Relaxed structures: ZnTe/MgSe on Zn0.575Cd0.425Se(001)

Each layer is strained to the substrate's lattice, and an alloy is one quasirandom cell.

Bulk ZnTe, strained in its (001) plane (ZnTe), relaxed in r2SCAN+rVV10:
{"group": "I-4m2", "cell": {"a": 4.134, "c": 6.346}, "sites": [["Te", "2b", 0, 0, 0.5], ["Zn", "2d", 0, 0.5, 0.75]]}

Bulk MgSe, strained in its (001) plane (MgSe), relaxed in r2SCAN+rVV10:
{"group": "I-4m2", "cell": {"a": 4.134, "c": 6.047}, "sites": [["Mg", "2d", 0, 0.5, 0.75], ["Se", "2b", 0, 0, 0.5]]}

A superlattice of the two layers (6 Mg, 6 Se, 6 Te and 6 Zn atoms), relaxed in r2SCAN:
24
Lattice="4.1338 0 0 0 4.1338 0 0 0 37.2153" pbc="T T T"
Zn 0 0 0.78
Te 2.067 0 2.369
Zn 2.067 2.067 3.957
Te 0 2.067 5.546
Zn 0 0 7.136
Te 2.067 0 8.722
Zn 2.067 2.067 10.31
Te 0 2.067 11.897
Zn 0 0 13.484
Te 2.067 0 15.073
Zn 2.067 2.067 16.662
Te 0 2.067 18.249
Mg 0 0 20.033
Se 2.067 0 21.544
Mg 2.067 2.067 23.054
Se 0 2.067 24.561
Mg 0 0 26.069
Se 2.067 0 27.577
Mg 2.067 2.067 29.086
Se 0 2.067 30.594
Mg 0 0 32.103
Se 2.067 0 33.61
Mg 2.067 2.067 35.118
Se 0 2.067 36.624
